Relaxed structures from a DFT study of Cl substituting for Si at the (101) twin boundary in MnP-type NiSi

They can include metastable forms and reference structures, such as a clean host or a free molecule. Learned potentials proposed many of the starting structures, and made any amorphous part.

A periodic cell (ClNi112Si111), relaxed in r2SCAN with the first 40 atoms held:
224
Lattice="6.6893 7.5588 0 -6.6893 7.5588 0 0 0 26.6576" pbc="T T T"
Si -4.18 5.128 0.208
Si 2.509 5.129 0.208
Si -0.836 4.463 0.3
Ni -2.244 6.385 0.345
Ni 0.572 6.385 0.345
Ni 4.445 6.385 0.345
Si -0.836 12.023 0.3
Ni 0.572 13.943 0.345
Ni -2.636 4.137 1.7
Ni 0.964 4.137 1.699
Ni -2.636 11.696 1.7
Ni 0.964 11.696 1.699
Si 0.841 1.821 1.822
Ni -4.182 7.773 1.778
Ni 2.507 7.773 1.778
Si -2.514 9.378 1.822
Si 0.841 9.38 1.822
Si 4.175 9.378 1.822
Ni -0.835 7.816 1.908
Ni 5.854 7.816 1.908
Ni -0.835 4.036 24.75
Ni -0.835 11.595 24.75
Si -2.514 5.599 24.836
Si 0.841 5.6 24.835
Si 4.175 5.599 24.836
Si 0.841 13.159 24.835
Ni 2.507 3.994 24.88
Ni 2.507 11.553 24.88
Ni -5.725 7.917 24.958
Ni -2.636 7.916 24.958
Ni 0.964 7.916 24.958
Ni 4.053 7.916 24.958
Ni -2.244 2.605 26.313
Ni 0.572 2.605 26.313
Ni -2.244 10.165 26.313
Ni 0.572 10.164 26.313
Si -0.836 8.243 26.357
Si 5.853 8.243 26.357
Si -4.18 8.908 26.449
Si 2.509 8.908 26.449
Si -2.503 6.303 2.582
Si 0.832 6.3 2.582
Si 4.183 6.302 2.583
Si 0.831 13.861 2.582
Si -0.836 4.366 3.19
Si -0.835 11.923 3.188
Si 2.507 4.399 3.31
Si 2.509 11.964 3.307
Si -4.183 8.863 3.822
Si 2.51 8.853 3.826
Si -0.838 1.299 3.882
Si -0.834 8.86 3.881
Ni -2.507 2.861 4.019
Ni 0.826 2.864 4.02
Ni -2.502 10.423 4.019
Ni 0.836 10.421 4.016
Ni -4.181 6.608 4.124
Ni -0.835 6.57 4.138
Ni 2.506 6.601 4.129
Ni -0.835 14.127 4.135
Ni -5.844 8.209 5.446
Ni -2.518 8.208 5.443
Ni 0.846 8.2 5.448
Ni 4.179 8.197 5.449
Ni -0.838 4.361 5.5
Ni 2.508 4.359 5.533
Ni -0.824 11.917 5.495
Ni 2.511 11.915 5.528
Si -2.513 5.942 5.667
Si 0.835 5.942 5.686
Si 4.187 5.93 5.664
Si 0.846 13.508 5.678
Si 0.828 2.853 6.287
Si -2.5 10.408 6.283
Si 0.854 10.402 6.28
Si 4.174 10.397 6.282
Si -4.184 8.502 7.014
Si -0.838 8.473 7.003
Si 2.508 8.481 7.024
Si 5.868 8.476 7.016
Si -4.176 5.377 7.634
Si -0.854 5.382 7.632
Si 2.502 5.397 7.633
Si -0.809 12.942 7.622
Ni -0.86 3.114 7.845
Ni -5.834 6.972 7.808
Ni -2.526 6.973 7.775
Ni 0.826 6.978 7.803
Ni 4.185 6.973 7.758
Ni -0.81 10.67 7.829
Ni 2.513 3.146 7.859
Ni 2.518 10.67 7.875
Ni 0.778 4.795 9.129
Ni -2.442 12.322 9.102
Ni -2.51 4.728 9.187
Ni 0.854 12.314 9.174
Ni -0.762 0.946 9.296
Ni 2.499 8.446 9.305
Ni -4.197 8.464 9.283
Ni -0.866 8.485 9.274
Si 0.867 2.524 9.43
Si 0.829 10.028 9.442
Si -2.52 10.051 9.422
Si 4.194 10.023 9.487
Si -2.518 6.93 10.009
Si 4.256 7.037 9.966
Si -5.845 6.954 10.122
Si 0.756 7.037 10.101
Si -4.186 5.037 10.743
Si -0.829 5.055 10.739
Si -0.818 12.617 10.715
Cl 2.58 4.961 10.996
Ni 0.821 3.522 11.448
Ni 0.831 11.084 11.426
Si -0.84 1.985 11.528
Ni -2.516 3.571 11.513
Si -4.152 9.483 11.484
Si -0.818 9.508 11.494
Si 2.512 9.523 11.512
Ni -2.413 11.069 11.476
Ni -4.068 7.195 11.631
Ni -0.991 7.226 11.641
Ni 2.643 7.241 11.602
Ni 5.738 7.216 11.624
Ni -0.619 4.959 12.99
Ni -0.629 12.546 12.982
Ni 2.262 12.511 12.986
Ni 2.22 5.074 13.145
Si -2.525 6.254 13.135
Si -5.858 6.871 13.05
Si 0.804 6.935 13.051
Si 4.211 6.492 13.224
Si -2.516 10.058 13.532
Si 4.168 10.126 13.535
Si 0.832 10.673 13.637
Ni -0.638 1.18 13.692
Si 0.82 3.108 13.671
Ni 2.288 8.742 13.695
Ni -4.448 8.764 13.671
Ni -0.595 8.765 13.683
Ni 2.634 3.451 15.049
Ni -0.968 11.011 15.035
Ni -0.965 3.452 15.054
Ni -2.521 7.37 15.123
Ni 2.615 11.014 15.055
Si -4.19 5.765 15.155
Si -0.849 5.766 15.156
Si 2.52 5.794 15.249
Ni -5.858 7.335 15.247
Ni 4.192 7.398 15.23
Si -0.846 13.323 15.166
Ni 0.816 7.342 15.257
Si -0.826 1.302 15.945
Si -4.188 8.85 15.916
Si -0.847 8.849 15.926
Si 2.493 8.85 15.942
Si 0.835 3.221 16.544
Si 0.824 10.773 16.539
Si -2.519 3.186 16.661
Si -2.509 10.741 16.66
Si -2.516 6.28 17.17
Si 0.824 6.285 17.231
Si 4.187 6.275 17.225
Si 0.831 13.845 17.222
Ni -0.838 4.719 17.369
Ni 2.498 4.716 17.383
Ni -0.828 12.271 17.375
Ni 2.494 12.281 17.368
Ni 0.841 1.01 17.483
Ni -2.516 8.532 17.473
Ni 4.179 8.544 17.497
Ni 0.821 8.57 17.486
Ni 0.833 3.216 18.849
Ni -4.18 6.926 18.795
Ni -0.852 6.924 18.802
Ni 2.502 6.927 18.808
Ni 5.855 6.925 18.81
Ni 0.827 10.773 18.847
Ni -2.515 3.212 18.887
Ni -2.514 10.776 18.887
Si -0.833 1.628 19.037
Si -4.185 9.192 19.023
Si -0.846 9.184 19.035
Si 2.496 9.192 19.023
Si -0.84 4.716 19.639
Si 2.501 4.725 19.648
Si -0.833 12.277 19.645
Si 2.502 12.282 19.634
Si -5.854 6.647 20.371
Si -2.512 6.64 20.372
Si 0.822 6.649 20.37
Si 4.182 6.647 20.372
Si 0.834 2.183 20.975
Si -2.51 9.735 20.987
Si 0.833 9.74 20.974
Si 4.18 9.73 20.989
Ni -4.182 8.152 21.123
Ni 2.504 8.152 21.123
Ni -2.519 4.437 21.211
Ni 0.835 4.444 21.209
Ni -0.84 8.153 21.164
Ni 5.855 8.154 21.165
Ni -2.515 12.001 21.211
Ni 0.843 12 21.208
Ni -0.839 2.798 22.524
Ni 2.505 2.836 22.53
Ni -0.837 10.358 22.523
Ni 2.504 10.392 22.53
Ni -5.858 6.649 22.638
Ni -2.508 6.649 22.637
Ni 0.826 6.649 22.638
Ni 4.184 6.649 22.638
Si -4.183 5.084 22.835
Si -0.841 5.085 22.779
Si 2.505 5.088 22.834
Si -0.837 12.645 22.779
Si -4.182 8.188 23.348
Si 2.506 8.184 23.347
Si -0.838 8.15 23.469
Si 5.853 8.15 23.47
Si 0.831 2.524 24.076
Si -2.507 10.085 24.076
Si 0.831 10.082 24.076
Si 4.182 10.084 24.076

A periodic cell (ClNi112Si111), relaxed in r2SCAN with the first 40 atoms held:
224
Lattice="6.6893 7.5588 0 -6.6893 7.5588 0 0 0 26.6576" pbc="T T T"
Si -4.18 5.128 0.208
Si 2.509 5.129 0.208
Si -0.836 4.463 0.3
Ni -2.244 6.385 0.345
Ni 0.572 6.385 0.345
Ni 4.445 6.385 0.345
Si -0.836 12.023 0.3
Ni 0.572 13.943 0.345
Ni -2.636 4.137 1.7
Ni 0.964 4.137 1.699
Ni -2.636 11.696 1.7
Ni 0.964 11.696 1.699
Si 0.841 1.821 1.822
Ni -4.182 7.773 1.778
Ni 2.507 7.773 1.778
Si -2.514 9.378 1.822
Si 0.841 9.38 1.822
Si 4.175 9.378 1.822
Ni -0.835 7.816 1.908
Ni 5.854 7.816 1.908
Ni -0.835 4.036 24.75
Ni -0.835 11.595 24.75
Si -2.514 5.599 24.836
Si 0.841 5.6 24.835
Si 4.175 5.599 24.836
Si 0.841 13.159 24.835
Ni 2.507 3.994 24.88
Ni 2.507 11.553 24.88
Ni -5.725 7.917 24.958
Ni -2.636 7.916 24.958
Ni 0.964 7.916 24.958
Ni 4.053 7.916 24.958
Ni -2.244 2.605 26.313
Ni 0.572 2.605 26.313
Ni -2.244 10.165 26.313
Ni 0.572 10.164 26.313
Si -0.836 8.243 26.357
Si 5.853 8.243 26.357
Si -4.18 8.908 26.449
Si 2.509 8.908 26.449
Si -2.51 6.304 2.582
Si 0.832 6.301 2.581
Si 4.181 6.302 2.582
Si 0.831 13.86 2.583
Si -0.838 4.369 3.183
Si -0.836 11.922 3.186
Si 2.506 4.4 3.31
Si 2.508 11.96 3.312
Si -4.186 8.86 3.825
Si 2.508 8.858 3.824
Si -0.841 1.294 3.884
Si -0.837 8.862 3.879
Ni -2.505 2.861 4.019
Ni 0.824 2.862 4.017
Ni -2.509 10.423 4.02
Ni 0.833 10.423 4.02
Ni -4.185 6.606 4.132
Ni -0.838 6.572 4.13
Ni 2.504 6.604 4.13
Ni -0.838 14.124 4.134
Ni -5.853 8.201 5.449
Ni -2.511 8.207 5.444
Ni 0.839 8.208 5.447
Ni -0.838 4.358 5.484
Ni 2.497 4.358 5.537
Ni 4.17 8.197 5.45
Ni -0.834 11.918 5.49
Ni 2.511 11.917 5.541
Si -2.503 5.941 5.667
Si 0.824 5.948 5.678
Si 4.177 5.93 5.665
Si 0.837 13.501 5.684
Si -2.498 2.839 6.282
Si 0.81 2.844 6.282
Si -2.514 10.409 6.283
Si 0.838 10.411 6.288
Si -4.18 8.479 7.008
Si -0.835 8.495 7.009
Si 2.493 8.479 7.022
Si 5.853 8.475 7.021
Si -4.166 5.388 7.646
Si -0.844 5.368 7.619
Si 2.479 5.391 7.639
Si -0.831 12.949 7.616
Ni 2.481 3.114 7.835
Ni -5.847 6.977 7.804
Ni -2.494 6.972 7.776
Ni 0.808 6.971 7.809
Ni 4.176 6.972 7.759
Ni -0.851 3.107 7.873
Ni -0.843 10.702 7.853
Ni 2.531 10.675 7.851
Ni 4.123 4.763 9.105
Ni 0.887 12.354 9.13
Ni -2.505 4.727 9.188
Ni 0.814 4.755 9.174
Ni 5.865 8.445 9.306
Ni -4.149 8.486 9.275
Ni -0.823 8.463 9.283
Ni 2.432 8.503 9.296
Si 0.842 2.469 9.442
Si -2.495 10.052 9.425
Si 0.803 10.082 9.428
Si 4.166 10.021 9.489
Si -2.5 6.927 10.01
Si 4.106 7.04 9.967
Si -5.773 7.039 10.102
Si 0.823 6.952 10.121
Si -0.833 5.036 10.745
Si -4.19 5.052 10.739
Si 2.49 5.056 10.714
Cl -0.907 12.524 10.987
Ni 0.839 3.524 11.426
Ni 0.848 11.079 11.447
Si -0.841 1.964 11.513
Ni -2.503 3.569 11.515
Si -4.2 9.509 11.496
Si -0.866 9.482 11.485
Si 2.51 9.543 11.529
Ni -2.603 11.069 11.479
Ni -4.027 7.226 11.642
Ni -0.952 7.194 11.634
Ni 2.62 7.215 11.623
Ni 5.72 7.242 11.603
Ni -0.591 4.95 12.987
Ni 2.299 4.986 12.982
Ni 2.288 12.515 12.99
Si -2.495 6.247 13.135
Si -5.824 6.93 13.053
Si 0.839 6.869 13.051
Ni -0.557 12.626 13.14
Si 4.148 6.49 13.221
Si -2.501 10.053 13.534
Si 4.194 10.12 13.536
Si 0.841 3.112 13.637
Ni -0.614 1.181 13.696
Ni 2.309 8.737 13.691
Ni -4.423 8.762 13.684
Ni -0.569 8.76 13.672
Si 0.852 10.664 13.67
Ni 2.64 3.45 15.036
Ni -0.962 11.009 15.047
Ni -0.943 3.453 15.054
Ni -2.497 7.368 15.121
Ni 2.636 11.009 15.055
Si -4.172 5.765 15.156
Si -0.83 5.763 15.156
Si 2.515 5.763 15.165
Ni 0.838 7.334 15.247
Ni 4.168 7.397 15.228
Si -0.849 13.35 15.245
Ni -5.835 7.34 15.258
Si -0.82 1.291 15.942
Si -4.17 8.847 15.927
Si -0.829 8.85 15.917
Si 2.498 8.858 15.946
Si 0.846 3.213 16.539
Si 0.835 10.778 16.544
Si -2.497 3.184 16.66
Si -2.506 10.74 16.66
Si -2.501 6.279 17.169
Si 0.84 6.284 17.222
Si 4.176 6.274 17.224
Si 0.847 13.842 17.232
Ni -0.821 4.72 17.368
Ni 2.501 4.712 17.374
Ni -0.825 12.274 17.383
Ni 2.511 12.277 17.368
Ni 0.85 1.009 17.486
Ni -2.498 8.53 17.473
Ni 4.186 8.543 17.497
Ni 0.829 8.568 17.483
Ni 0.84 3.213 18.847
Ni -4.166 6.926 18.797
Ni -0.84 6.922 18.799
Ni 2.505 6.927 18.805
Ni 5.858 6.923 18.813
Ni 0.834 10.774 18.849
Ni -2.504 3.211 18.886
Ni -2.504 10.776 18.887
Si -0.827 1.624 19.036
Si -4.173 9.192 19.021
Si -0.835 9.183 19.037
Si 2.503 9.194 19.023
Si -4.177 4.721 19.634
Si -0.831 4.716 19.638
Si 2.505 4.723 19.641
Si -0.829 12.277 19.652
Si -5.846 6.648 20.37
Si -2.502 6.639 20.372
Si 0.829 6.646 20.371
Si 4.184 6.646 20.372
Si 0.839 2.18 20.974
Si -2.504 9.736 20.987
Si 0.837 9.741 20.975
Si 4.185 9.73 20.988
Ni -4.175 8.152 21.122
Ni 2.508 8.152 21.123
Ni -2.51 4.436 21.21
Ni 0.841 4.441 21.208
Ni -0.834 8.153 21.165
Ni 5.86 8.152 21.165
Ni -2.513 12.001 21.211
Ni 0.849 12.002 21.208
Ni -0.835 2.797 22.524
Ni 2.507 2.835 22.529
Ni -0.835 10.359 22.524
Ni 2.509 10.392 22.53
Ni -5.854 6.649 22.638
Ni -2.503 6.649 22.637
Ni 0.829 6.649 22.638
Ni 4.185 6.649 22.637
Si -4.178 5.085 22.835
Si -0.837 5.084 22.778
Si 2.507 5.087 22.834
Si -0.834 12.646 22.778
Si -4.181 8.187 23.347
Si 2.508 8.185 23.347
Si 5.854 8.148 23.469
Si -0.836 8.151 23.47
Si 0.833 2.524 24.076
Si -2.506 10.085 24.076
Si 0.833 10.083 24.076
Si 4.184 10.083 24.076

A periodic cell (ClNi112Si111), relaxed in r2SCAN with the first 40 atoms held:
224
Lattice="6.6893 7.5588 0 -6.6893 7.5588 0 0 0 26.6576" pbc="T T T"
Si -4.18 5.128 0.208
Si 2.509 5.129 0.208
Si -0.836 4.463 0.3
Ni -2.244 6.385 0.345
Ni 0.572 6.385 0.345
Ni 4.445 6.385 0.345
Si -0.836 12.023 0.3
Ni 0.572 13.943 0.345
Ni -2.636 4.137 1.7
Ni 0.964 4.137 1.699
Ni -2.636 11.696 1.7
Ni 0.964 11.696 1.699
Si 0.841 1.821 1.822
Ni -4.182 7.773 1.778
Ni 2.507 7.773 1.778
Si -2.514 9.378 1.822
Si 0.841 9.38 1.822
Si 4.175 9.378 1.822
Ni -0.835 7.816 1.908
Ni 5.854 7.816 1.908
Ni -0.835 4.036 24.75
Ni -0.835 11.595 24.75
Si -2.514 5.599 24.836
Si 0.841 5.6 24.835
Si 4.175 5.599 24.836
Si 0.841 13.159 24.835
Ni 2.507 3.994 24.88
Ni 2.507 11.553 24.88
Ni -5.725 7.917 24.958
Ni -2.636 7.916 24.958
Ni 0.964 7.916 24.958
Ni 4.053 7.916 24.958
Ni -2.244 2.605 26.313
Ni 0.572 2.605 26.313
Ni -2.244 10.165 26.313
Ni 0.572 10.164 26.313
Si -0.836 8.243 26.357
Si 5.853 8.243 26.357
Si -4.18 8.908 26.449
Si 2.509 8.908 26.449
Si -2.506 6.306 2.584
Si 0.832 6.302 2.583
Si 4.182 6.301 2.583
Si 0.831 13.861 2.583
Si -0.839 4.37 3.188
Si -0.835 11.922 3.186
Si 2.507 4.398 3.309
Si 2.509 11.965 3.311
Si -4.186 8.863 3.828
Si 2.511 8.856 3.826
Si -0.843 1.298 3.883
Si -0.835 8.862 3.884
Ni -2.506 2.866 4.018
Ni 0.822 2.865 4.016
Ni -2.505 10.42 4.027
Ni 0.837 10.422 4.017
Ni -4.185 6.61 4.131
Ni -0.835 6.574 4.136
Ni 2.505 6.602 4.129
Ni -0.836 14.124 4.135
Ni -5.857 8.204 5.446
Ni 0.85 8.205 5.446
Ni 2.488 4.341 5.53
Ni -0.84 4.371 5.494
Ni -2.515 8.213 5.455
Ni 4.174 8.209 5.452
Ni -0.819 11.902 5.487
Ni 2.516 11.93 5.536
Si 4.18 5.914 5.641
Si 0.836 5.948 5.692
Si -2.506 5.95 5.68
Si 0.835 13.505 5.69
Si -2.507 2.847 6.278
Si 0.805 2.842 6.286
Si -2.508 10.411 6.297
Si 0.86 10.402 6.288
Si -4.202 8.467 7.022
Si -0.817 8.463 7.017
Si 2.505 8.497 7.034
Si 5.854 8.491 7.027
Si -4.196 5.413 7.647
Si -0.826 5.406 7.634
Si 2.511 5.352 7.622
Si -0.845 12.903 7.605
Ni 4.181 6.897 7.692
Ni 2.484 3.102 7.844
Ni -5.896 6.975 7.821
Ni -2.511 6.988 7.78
Ni 0.872 6.976 7.822
Ni -0.818 10.659 7.839
Ni -0.87 3.139 7.861
Ni 2.541 10.701 7.866
Ni -2.507 4.783 9.194
Ni 0.846 4.782 9.183
Ni -2.508 12.209 9.178
Ni 0.819 12.342 9.182
Ni -0.743 1.018 9.344
Ni -4.193 8.483 9.292
Ni -0.826 8.482 9.291
Ni 2.41 8.58 9.347
Si 0.87 2.526 9.458
Si -2.509 10.021 9.467
Si 0.798 10.086 9.456
Si 4.18 10.121 9.502
Si -2.509 6.971 10.014
Cl 4.183 7.215 9.967
Si -5.841 6.979 10.13
Si 0.821 6.98 10.13
Si -4.196 5.069 10.739
Si -0.823 5.071 10.74
Si 2.486 5.007 10.752
Si -0.815 12.568 10.754
Ni 0.84 3.561 11.441
Ni 0.828 11.12 11.441
Ni -2.509 3.61 11.543
Si -4.173 9.542 11.506
Si -0.847 9.541 11.505
Ni -2.51 11.151 11.507
Si -0.822 2.017 11.561
Ni -4.057 7.226 11.634
Ni -0.961 7.226 11.635
Si 2.492 9.578 11.561
Ni 2.576 7.21 11.659
Ni 5.784 7.209 11.661
Ni -0.593 4.97 12.99
Ni 2.29 4.98 13
Si -5.85 6.883 13.047
Si 0.833 6.884 13.047
Ni -0.62 12.538 13.001
Ni 2.264 12.528 12.989
Si -2.51 6.267 13.134
Si 4.179 6.333 13.206
Si -2.509 10.086 13.516
Si 4.181 10.101 13.547
Si 0.832 3.107 13.637
Si 0.841 10.667 13.637
Ni -0.625 1.189 13.7
Ni 2.296 8.749 13.7
Ni -4.429 8.757 13.673
Ni -0.587 8.758 13.673
Ni 2.629 3.442 15.038
Ni -0.957 11.002 15.037
Ni -0.949 3.449 15.053
Ni -2.509 7.358 15.131
Ni 2.621 11.007 15.055
Si -4.178 5.759 15.161
Si -0.842 5.759 15.162
Si 2.512 5.762 15.174
Ni -5.853 7.327 15.242
Ni 0.834 7.327 15.242
Ni 4.18 7.376 15.185
Si -0.843 13.32 15.175
Si -0.827 1.284 15.942
Si -4.183 8.837 15.917
Si -0.834 8.838 15.917
Si 2.499 8.842 15.942
Si 0.842 3.209 16.543
Si 0.829 10.768 16.542
Si -2.507 3.181 16.657
Si -2.507 10.736 16.651
Si -2.508 6.271 17.175
Si 0.836 6.279 17.221
Si 4.181 6.273 17.198
Si 0.836 13.837 17.221
Ni -0.827 4.712 17.368
Ni 2.503 4.712 17.371
Ni -0.83 12.27 17.371
Ni 2.5 12.272 17.368
Ni 0.844 1.002 17.481
Ni -2.507 8.527 17.467
Ni 4.183 8.534 17.487
Ni 0.826 8.561 17.482
Ni 0.838 3.21 18.846
Ni -4.175 6.921 18.794
Ni -0.844 6.918 18.798
Ni 2.507 6.924 18.8
Ni 5.853 6.921 18.804
Ni 0.829 10.769 18.846
Ni -2.509 3.209 18.884
Ni -2.509 10.77 18.88
Si -0.831 1.623 19.033
Si -4.178 9.187 19.019
Si -0.841 9.179 19.032
Si 2.501 9.189 19.02
Si -0.834 4.712 19.638
Si 2.506 4.721 19.637
Si -0.834 12.274 19.642
Si 2.506 12.277 19.633
Si -5.853 6.645 20.367
Si -2.506 6.638 20.369
Si 0.829 6.645 20.367
Si 4.183 6.642 20.369
Si 0.837 2.179 20.973
Si -2.507 9.733 20.983
Si 0.834 9.738 20.973
Si 4.182 9.729 20.986
Ni -4.179 8.149 21.121
Ni 2.507 8.149 21.12
Ni -2.514 4.436 21.208
Ni 0.842 4.44 21.205
Ni -0.837 8.15 21.162
Ni 5.857 8.15 21.162
Ni -2.514 11.998 21.209
Ni 0.843 11.999 21.206
Ni -0.836 2.797 22.522
Ni 2.507 2.833 22.529
Ni -0.837 10.356 22.523
Ni 2.506 10.391 22.528
Ni -5.858 6.648 22.636
Ni -2.505 6.647 22.636
Ni 0.829 6.648 22.636
Ni 4.184 6.648 22.635
Si -4.182 5.083 22.833
Si -0.837 5.083 22.777
Si 2.507 5.085 22.833
Si -0.837 12.644 22.777
Si -4.182 8.185 23.346
Si 2.507 8.184 23.346
Si -0.837 8.149 23.468
Si 5.853 8.148 23.468
Si 0.832 2.524 24.075
Si -2.506 10.084 24.076
Si 0.832 10.082 24.075
Si 4.183 10.083 24.075

A periodic cell (ClNi112Si111), relaxed in r2SCAN with the first 40 atoms held:
224
Lattice="6.6893 7.5588 0 -6.6893 7.5588 0 0 0 26.6576" pbc="T T T"
Si -4.18 5.128 0.208
Si 2.509 5.129 0.208
Si -0.836 4.463 0.3
Ni -2.244 6.385 0.345
Ni 0.572 6.385 0.345
Ni 4.445 6.385 0.345
Si -0.836 12.023 0.3
Ni 0.572 13.943 0.345
Ni -2.636 4.137 1.7
Ni 0.964 4.137 1.699
Ni -2.636 11.696 1.7
Ni 0.964 11.696 1.699
Si 0.841 1.821 1.822
Ni -4.182 7.773 1.778
Ni 2.507 7.773 1.778
Si -2.514 9.378 1.822
Si 0.841 9.38 1.822
Si 4.175 9.378 1.822
Ni -0.835 7.816 1.908
Ni 5.854 7.816 1.908
Ni -0.835 4.036 24.75
Ni -0.835 11.595 24.75
Si -2.514 5.599 24.836
Si 0.841 5.6 24.835
Si 4.175 5.599 24.836
Si 0.841 13.159 24.835
Ni 2.507 3.994 24.88
Ni 2.507 11.553 24.88
Ni -5.725 7.917 24.958
Ni -2.636 7.916 24.958
Ni 0.964 7.916 24.958
Ni 4.053 7.916 24.958
Ni -2.244 2.605 26.313
Ni 0.572 2.605 26.313
Ni -2.244 10.165 26.313
Ni 0.572 10.164 26.313
Si -0.836 8.243 26.357
Si 5.853 8.243 26.357
Si -4.18 8.908 26.449
Si 2.509 8.908 26.449
Si -2.509 6.303 2.582
Si 0.833 6.302 2.582
Si 4.184 6.3 2.58
Si 0.828 13.858 2.58
Si -0.838 4.367 3.183
Si -0.837 11.923 3.187
Si 2.509 4.399 3.306
Si 2.506 11.959 3.306
Si -4.188 8.858 3.82
Si 2.51 8.856 3.82
Si -0.842 1.298 3.88
Si -0.837 8.857 3.879
Ni -2.507 2.861 4.018
Ni 0.826 2.862 4.012
Ni -2.505 10.417 4.016
Ni 0.829 10.418 4.016
Ni -4.19 6.603 4.125
Ni -0.837 6.569 4.13
Ni 2.511 6.601 4.126
Ni -0.839 14.125 4.133
Ni -5.859 8.203 5.441
Ni -2.528 8.201 5.431
Ni 0.854 8.2 5.434
Ni 4.176 8.202 5.446
Ni -0.838 4.359 5.486
Ni 2.508 4.35 5.526
Ni -0.836 11.907 5.49
Ni 2.504 11.907 5.526
Si -2.515 5.93 5.655
Si 0.838 5.935 5.669
Si 4.184 5.933 5.673
Si 0.83 13.497 5.679
Si -2.501 2.846 6.282
Si 0.813 2.847 6.272
Si -2.516 10.399 6.284
Si 0.837 10.398 6.284
Si -4.198 8.48 7.004
Si -0.836 8.453 6.964
Si 2.511 8.477 7.018
Si 5.851 8.471 7.021
Si -4.202 5.38 7.625
Si -0.844 5.388 7.623
Si 2.514 5.386 7.628
Si -0.838 12.933 7.62
Ni -2.538 6.957 7.745
Ni 2.48 3.124 7.837
Ni -5.866 6.964 7.803
Ni 0.851 6.955 7.777
Ni 4.187 6.964 7.784
Ni -0.838 10.672 7.843
Ni -0.841 3.12 7.857
Ni 2.514 10.677 7.85
Ni -2.527 4.726 9.167
Ni 4.183 4.739 9.179
Ni 0.835 4.757 9.169
Ni -0.837 8.456 9.164
Ni 0.829 12.314 9.183
Ni -4.193 8.454 9.271
Ni 2.501 8.456 9.285
Ni 5.856 8.46 9.29
Si -2.551 10.032 9.354
Si 0.856 10.039 9.392
Si 0.835 2.47 9.453
Si 4.176 10.017 9.466
Si -2.513 6.926 9.972
Si 4.173 6.943 10.035
Si -5.846 6.965 10.101
Si 0.807 6.965 10.059
Si -0.847 5.049 10.719
Si 2.497 5.029 10.738
Si -0.834 12.624 10.746
Si -4.193 5.016 10.75
Ni 0.791 3.559 11.416
Ni -2.544 11.127 11.435
Ni 0.835 11.125 11.429
Si -0.849 1.951 11.499
Ni -2.494 3.569 11.461
Si -4.207 9.533 11.479
Si 2.494 9.536 11.496
Ni -4.077 7.208 11.604
Ni -0.941 7.16 11.569
Ni 2.549 7.205 11.604
Ni 5.786 7.213 11.616
Cl -0.985 9.391 11.799
Ni -4.328 4.981 12.999
Ni -0.684 4.957 12.991
Ni 2.318 4.979 13.003
Ni -0.697 12.547 13.011
Si 4.161 6.644 13.145
Si 0.829 6.806 13.116
Si -5.828 6.877 13.071
Si -2.522 6.439 13.168
Si 4.175 10.229 13.499
Si 0.797 3.03 13.586
Ni -4.401 8.743 13.644
Ni -0.706 1.16 13.687
Ni 2.331 8.746 13.681
Si 0.925 10.724 13.685
Si -2.543 11.24 13.665
Ni -0.377 8.755 13.772
Ni -0.956 3.454 15.05
Ni 2.465 3.499 15.094
Ni 2.683 11.045 15.073
Ni -0.823 11.087 15.111
Si -4.159 5.796 15.178
Si -0.842 5.777 15.16
Si 2.496 5.789 15.212
Ni -2.492 7.402 15.184
Ni 4.161 7.377 15.226
Si -0.826 13.378 15.2
Ni 0.85 7.341 15.291
Ni -5.839 7.355 15.256
Si -0.832 1.285 15.936
Si -4.183 8.889 15.884
Si -0.827 8.902 15.923
Si 2.511 8.873 15.942
Si 0.772 3.215 16.595
Si -2.513 10.779 16.6
Si 0.899 10.8 16.584
Si -2.48 3.181 16.686
Si -2.497 6.315 17.194
Si 4.179 6.268 17.221
Si 0.857 13.847 17.233
Si 0.828 6.291 17.26
Ni -4.151 4.737 17.394
Ni -0.844 4.732 17.401
Ni 2.493 4.718 17.39
Ni -0.82 12.292 17.389
Ni 0.85 1.013 17.487
Ni 4.188 8.538 17.501
Ni -2.514 8.576 17.469
Ni 0.834 8.583 17.495
Ni -4.171 6.939 18.81
Ni -0.846 6.939 18.819
Ni 2.514 6.931 18.814
Ni 5.858 6.923 18.813
Ni -2.501 3.217 18.908
Ni 0.828 3.219 18.872
Ni -2.511 10.779 18.864
Ni 0.845 10.781 18.867
Si -0.829 1.621 19.046
Si -4.18 9.204 19.023
Si -0.839 9.201 19.031
Si 2.511 9.194 19.035
Si 2.51 4.725 19.648
Si -0.833 12.275 19.65
Si -4.177 4.733 19.652
Si -0.835 4.729 19.663
Si 4.188 6.645 20.38
Si -5.851 6.651 20.377
Si -2.506 6.651 20.383
Si 0.833 6.654 20.377
Si 0.835 2.183 20.985
Si -2.505 9.743 20.979
Si 0.84 9.743 20.982
Si 4.186 9.734 20.999
Ni -4.178 8.159 21.125
Ni 2.511 8.153 21.132
Ni -2.514 4.444 21.224
Ni 0.844 4.447 21.216
Ni -0.834 8.161 21.165
Ni 5.857 8.152 21.175
Ni -2.511 12.002 21.217
Ni 0.845 12.005 21.216
Ni -0.835 2.801 22.53
Ni 2.509 2.837 22.531
Ni -0.836 10.36 22.525
Ni 2.507 10.395 22.535
Ni -5.858 6.653 22.643
Ni -2.504 6.653 22.644
Ni 0.833 6.653 22.642
Ni 4.186 6.652 22.645
Si -4.182 5.089 22.839
Si -0.835 5.09 22.783
Si 2.51 5.089 22.837
Si -0.835 12.648 22.781
Si -4.18 8.19 23.349
Si 2.508 8.19 23.353
Si -0.836 8.152 23.47
Si 5.854 8.152 23.476
Si 0.834 2.525 24.077
Si -2.505 10.084 24.077
Si 0.831 10.083 24.077
Si 4.183 10.086 24.079
